Relaxed point defects in ScHf6Ge7Pt7 (Imm2)

Each is one defect in a periodic cell, named by the atoms that it adds and removes. Nearby atoms may have rearranged, and its site needn't be the most stable one. Unless it was free, the lattice is the bulk crystal's, which may come from another functional.

One Hf vacancy (Ge28Hf23Pt28Sc4), relaxed in r2SCAN:
83
Lattice="8.6831 0 -6.14 8.6831 0 6.14 19.5369 -15.2107 -9.2101" pbc="T T T"
Hf 26.027 -13.061 -12.269
Pt 28.212 -13.015 -10.752
Pt 23.857 -13.034 -10.712
Pt 19.536 -8.666 -10.713
Ge 21.708 -13.057 -9.2
Ge 26.058 -13.067 -9.189
Ge 30.389 -13.045 -9.185
Hf 19.521 -10.872 -9.18
Hf 23.896 -10.886 -9.17
Ge 17.357 -8.693 -9.185
Ge 21.712 -8.709 -9.184
Pt 21.705 -10.911 -7.656
Pt 17.358 -6.529 -7.661
Pt 17.355 -10.865 -7.649
Pt 26.061 -10.859 -7.64
Hf 17.413 -4.33 -6.171
Hf 21.705 -13.113 -6.108
Hf 26.071 -13.059 -6.128
Hf 30.392 -13.061 -6.129
Ge 15.192 -10.869 -6.109
Ge 19.534 -10.872 -6.122
Ge 23.878 -10.87 -6.12
Ge 28.227 -10.858 -6.109
Hf 13.035 -8.693 -6.099
Hf 17.365 -8.699 -6.114
Hf 21.705 -8.719 -6.128
Hf 26.041 -8.691 -6.1
Ge 15.203 -6.524 -6.121
Ge 19.538 -6.541 -6.117
Hf 13.037 -4.315 -6.113
Ge 10.854 -2.186 -6.146
Sc 8.7 -0.036 -6.101
Pt 23.883 -13.015 -4.613
Pt 28.242 -13.027 -4.574
Pt 15.204 -8.698 -4.566
Pt 19.539 -8.695 -4.581
Pt 23.866 -8.692 -4.578
Pt 19.537 -4.366 -4.59
Pt 10.852 -4.283 -4.557
Pt 15.229 -4.339 -4.628
Pt 10.852 -0.158 -4.437
Ge 26.042 -13.066 -3.053
Hf 23.874 -10.881 -3.05
Hf 15.213 -6.509 -3.052
Hf 23.859 -6.508 -3.055
Ge 8.68 -4.365 -3.085
Ge 13.026 -4.368 -3.084
Ge 17.37 -4.356 -3.063
Ge 21.704 -4.356 -3.063
Hf 6.544 -2.175 -3.09
Hf 15.163 -2.175 -3.089
Ge 8.647 0.001 -3.051
Hf 19.538 -10.881 -3.049
Ge 17.375 -8.694 -3.037
Ge 21.703 -8.694 -3.039
Hf 10.852 -6.485 -3.031
Hf 19.538 -6.518 -3.045
Ge 4.343 -0.008 -3.043
Pt 8.798 -2.207 -1.636
Pt 12.909 -2.208 -1.638
Pt 21.707 -10.86 -1.505
Pt 13.029 -6.538 -1.522
Pt 17.381 -6.514 -1.49
Pt 21.694 -6.515 -1.49
Pt 4.382 -2.201 -1.54
Pt 17.326 -2.2 -1.54
Ge 15.185 -6.523 0.015
Ge 19.538 -6.509 0.031
Hf 12.976 -4.334 -0.035
Hf 17.353 -4.314 0.026
Ge 10.853 -2.165 0.025
Ge 6.544 -2.142 -0.009
Ge 15.162 -2.142 -0.01
Sc 4.326 -0.038 0.043
Sc 8.73 -0.009 -0.025
Sc 12.976 -0.01 -0.027
Pt 15.159 -4.339 1.509
Pt 6.535 -0.023 1.542
Pt 15.173 -0.023 1.538
Pt 10.854 -0.012 1.582
Hf 10.854 -2.179 3.095
Ge 4.376 0 3.09
Ge 8.682 -0.006 3.096
